Relaxed structures: Fm-3m Al(110) on Pnma Sr3SiO(100)

6 cells of Al(110) on 1 of Sr3SiO(100), with [1-1-1] along [001]; the film is strained by +3.4% and +3.2% in the plane and −2.1% along its normal. The learned potential PET-MAD placed the film on the substrate, for up to three pairs of terminations. DFT then relaxed up to 6 Å on each side of the interface, with the rest of the substrate held and the rest of the film rigid, and the same atoms of each slab alone.

The interface (Al54O14Si14Sr42), relaxed in r2SCAN+rVV10:
124
Lattice="7.1204 0 0 0 10.0566 0 0 0 50.4" pbc="T T F"
Sr 1.285 0.062 6.93
Sr 1.285 4.967 6.929
Sr 3.932 2.515 8
O 3.379 0.053 8.221
O 3.379 4.97 8.219
Sr 3.501 7.544 8.246
Si 0.223 7.542 8.362
Si 0.118 2.514 8.476
Sr 5.576 5.193 9.667
Sr 5.574 9.891 9.668
Sr 2.043 0.248 10.282
Sr 2.043 4.779 10.281
Si 3.635 7.543 11.634
Sr 0.329 7.543 11.749
O 7.112 0.012 11.778
Sr 6.735 2.515 11.765
O 7.113 5.014 11.777
Si 3.574 2.515 11.938
Sr 5.162 5.318 13.354
Sr 5.162 9.767 13.354
Sr 1.602 0.29 13.708
Sr 1.602 4.738 13.708
Si 7.096 7.543 15.191
O 3.56 0 15.308
Sr 3.958 2.514 15.263
O 3.56 5.028 15.308
Si 0.025 2.514 15.425
Sr 3.163 7.543 15.352
Sr 5.519 5.318 16.908
Sr 5.519 9.767 16.908
Sr 1.958 0.29 17.261
Sr 1.958 4.738 17.261
Si 3.585 7.543 18.744
Sr 6.723 2.514 18.817
O 0 0 18.861
O 0 5.028 18.861
Sr 0.398 7.543 18.905
Si 3.535 2.514 18.978
Sr 5.162 5.318 20.461
Sr 5.162 9.767 20.461
Sr 1.602 0.29 20.815
Sr 1.602 4.738 20.815
Si 7.096 7.543 22.298
O 3.56 0 22.415
Sr 3.958 2.514 22.37
O 3.56 5.028 22.415
Si 0.025 2.514 22.532
Sr 3.163 7.543 22.459
Sr 5.519 5.318 24.015
Sr 5.519 9.767 24.015
Sr 1.958 0.29 24.368
Sr 1.958 4.738 24.368
Si 3.54 7.536 25.806
Si 3.584 2.511 25.944
Sr 6.874 2.515 25.911
Sr 0.344 7.546 25.926
O 0.011 5.049 25.96
O 0.008 10.045 25.964
Sr 5.022 5.155 27.394
Sr 5.01 9.914 27.389
Sr 1.359 0.089 28.201
Sr 1.367 4.949 28.191
Sr 3.5 2.495 29.243
Si 6.696 2.546 29.206
Si 6.76 7.577 29.215
O 3.559 5.029 29.262
Sr 3.314 7.523 29.343
O 3.552 10.023 29.271
Sr 5.253 4.947 31.05
Sr 5.265 9.97 31.046
Al 0.714 2.656 31.361
Al 0.559 7.535 31.489
Al 1.331 5.237 32.514
Al 1.204 0.394 32.628
Al 3.271 2.367 32.646
Al 3.264 7.367 32.672
Al 5.813 1.562 33.92
Al 5.88 6.61 33.883
Al 3.53 4.878 33.998
Al 3.486 9.902 33.984
Al 0.977 3.058 34.058
Al 1.015 8.155 34.066
Al 3.406 2.349 35.349
Al 5.806 4.034 35.255
Al 1.071 5.634 35.296
Al 5.79 9.061 35.261
Al 1.055 0.612 35.356
Al 3.42 7.381 35.35
Al 5.791 1.505 36.706
Al 1.043 3.176 36.737
Al 3.423 4.858 36.696
Al 5.804 6.527 36.692
Al 1.042 8.182 36.743
Al 3.426 9.886 36.696
Al 1.044 0.661 38.069
Al 3.418 2.337 38.069
Al 5.791 4.013 38.069
Al 1.044 5.689 38.069
Al 3.418 7.365 38.069
Al 5.791 9.042 38.069
Al 5.79 1.497 39.474
Al 1.043 3.173 39.474
Al 3.417 4.849 39.474
Al 5.79 6.525 39.474
Al 1.043 8.201 39.474
Al 3.417 9.877 39.474
Al 1.043 0.658 40.799
Al 3.417 2.334 40.799
Al 5.79 4.01 40.799
Al 1.043 5.686 40.799
Al 3.417 7.362 40.799
Al 5.79 9.038 40.799
Al 5.784 1.493 42.274
Al 1.037 3.169 42.274
Al 3.411 4.845 42.274
Al 5.784 6.521 42.274
Al 1.037 8.197 42.274
Al 3.411 9.873 42.274
Al 1.038 0.655 43.509
Al 3.412 2.331 43.509
Al 5.785 4.007 43.509
Al 1.038 5.683 43.509
Al 3.412 7.359 43.509
Al 5.785 9.035 43.509

The strained slab of Fm-3m Al(110) alone (Al54), relaxed in r2SCAN+rVV10:
54
Lattice="7.1204 0 0 0 10.0566 0 0 0 24" pbc="T T F"
Al 1.04 0.641 6.544
Al 3.414 2.317 6.544
Al 5.788 3.994 6.544
Al 1.041 5.67 6.543
Al 3.414 7.346 6.544
Al 5.787 9.022 6.543
Al 5.788 1.48 7.837
Al 1.041 3.157 7.837
Al 3.414 4.833 7.837
Al 5.788 6.509 7.837
Al 1.041 8.185 7.837
Al 3.414 9.861 7.837
Al 1.043 0.644 9.251
Al 3.417 2.32 9.251
Al 5.79 3.997 9.251
Al 1.043 5.673 9.251
Al 3.417 7.349 9.251
Al 5.79 9.025 9.251
Al 5.791 1.484 10.614
Al 1.044 3.16 10.614
Al 3.418 4.836 10.614
Al 5.791 6.512 10.614
Al 1.044 8.188 10.614
Al 3.418 9.864 10.614
Al 1.046 0.647 11.993
Al 3.42 2.323 11.993
Al 5.793 3.999 11.993
Al 1.046 5.675 11.993
Al 3.42 7.351 11.993
Al 5.793 9.028 11.993
Al 5.792 1.483 13.398
Al 1.045 3.159 13.398
Al 3.419 4.835 13.398
Al 5.792 6.511 13.398
Al 1.045 8.187 13.398
Al 3.419 9.863 13.398
Al 1.045 0.644 14.723
Al 3.419 2.32 14.723
Al 5.792 3.996 14.723
Al 1.045 5.672 14.723
Al 3.419 7.348 14.723
Al 5.792 9.024 14.723
Al 5.787 1.479 16.198
Al 1.04 3.155 16.198
Al 3.413 4.831 16.198
Al 5.787 6.507 16.198
Al 1.04 8.183 16.198
Al 3.413 9.859 16.198
Al 1.04 0.641 17.433
Al 3.414 2.317 17.433
Al 5.787 3.993 17.433
Al 1.04 5.669 17.433
Al 3.414 7.345 17.433
Al 5.787 9.021 17.433
